Relaxed surfaces of AuAsSeTh3 (Imm2)

Miller indices refer to the conventional cell with roughly a = 4.2 Å, b = 6.0 Å, c = 12.7 Å. A slab's termination, or an adsorbate's site, needn't be the most stable one. Unless it was free, the lattice is the bulk crystal's, which may come from another functional.

A (103) slab (5 As, 5 Au, 5 Se and 15 Th atoms), relaxed in r2SCAN+rVV10 with the first 6 atoms held:
30
Lattice="6.0172 0 0 -3.0086 9.0238 0 0 0 27.7028" pbc="T T F"
Th 0 3.124 13.824
As 0 0.143 13.851
Th 3.009 0.169 13.876
Au 3.009 3.176 13.875
Se 0 6.166 13.858
Th 3.009 6.188 13.879
As 0 6.081 7.644
Se 3.009 3.066 7.68
Au 0 0.126 7.861
Th 3.009 0.008 7.971
Th 0 3.151 8.044
Th 3.009 6.111 7.996
Th 0 0.055 10.843
Th 3.009 3.105 10.807
Th 0 6.056 10.781
Se 3.009 0.088 10.88
As 0 3.057 10.901
Au 3.009 6.098 10.893
Se 0 3.246 16.792
As 3.009 6.21 16.846
Th 0 0.2 16.873
Au 3.009 0.232 16.865
Th 3.009 3.222 16.923
Th 0 6.292 16.917
Th 3.009 0.255 19.747
Th 0 3.191 19.674
Th 3.009 6.207 19.741
Au 0 6.228 19.878
As 3.009 3.227 20.025
Se 0 0.204 20.068

A (010) slab (5 As, 5 Au, 5 Se and 15 Th atoms), relaxed in r2SCAN+rVV10:
30
Lattice="4.1993 0 0 0 12.923 0 0 0 27.6545" pbc="T T F"
Se 0 4.327 7.664
As 0 8.609 7.667
Au 0 12.904 7.832
Th 2.1 10.752 7.891
Th 2.1 2.087 7.955
Th 2.1 6.532 7.971
Th 0 0.048 10.825
As 2.1 2.168 10.841
Th 0 4.277 10.817
Au 2.1 6.442 10.836
Th 0 8.609 10.818
Se 2.1 10.775 10.824
Th 2.1 2.132 13.827
Se 0 4.317 13.827
Th 2.1 6.517 13.827
As 0 8.631 13.827
Th 2.1 10.749 13.827
Au 0 12.902 13.827
Th 0 0.048 16.83
As 2.1 2.168 16.813
Th 0 4.277 16.838
Au 2.1 6.442 16.818
Th 0 8.609 16.837
Se 2.1 10.775 16.831
Th 2.1 2.087 19.699
Th 2.1 6.532 19.684
Th 2.1 10.752 19.763
Au 0 12.904 19.823
Se 0 4.327 19.991
As 0 8.609 19.987

A (011) slab (3 As, 3 Au, 3 Se and 9 Th atoms), relaxed in r2SCAN+rVV10 with the first 8 atoms held:
18
Lattice="4.1993 0 0 2.0997 7.1276 0 0 0 31.0648" pbc="T T F"
Se 4.199 6.448 12.345
Th 2.1 4.473 13.265
Au 4.199 2.521 14.174
Th 2.1 0.563 15.085
As 2.1 5.775 15.977
Th 4.199 3.857 16.87
Se 2.1 1.861 17.8
Th 2.1 7.013 18.72
Th 2.1 2.013 8.039
Au 4.199 0.05 8.678
Th 4.199 5.164 9.553
As 2.1 3.294 10.579
Th 4.199 1.332 11.421
Au 4.199 5.06 19.634
Th 2.1 3.165 20.631
As 4.199 1.195 21.477
Th 4.199 6.366 22.239
Se 2.1 4.624 23.206

A (001) slab (2 As, 2 Au, 2 Se and 6 Th atoms), relaxed in r2SCAN+rVV10 with the first 4 atoms held:
12
Lattice="4.1993 0 0 0 6.0172 0 0 0 26.4297" pbc="T T F"
Se 0 0 12.128
Th 0 3.009 12.158
Th 2.1 0 14.307
As 2.1 3.009 14.272
As 0 0 7.826
Th 0 3.009 7.971
Th 2.1 0 9.878
Au 2.1 3.009 9.944
Th 0 3.009 16.379
Au 0 0 16.511
Th 2.1 0 18.406
Se 2.1 3.009 18.597
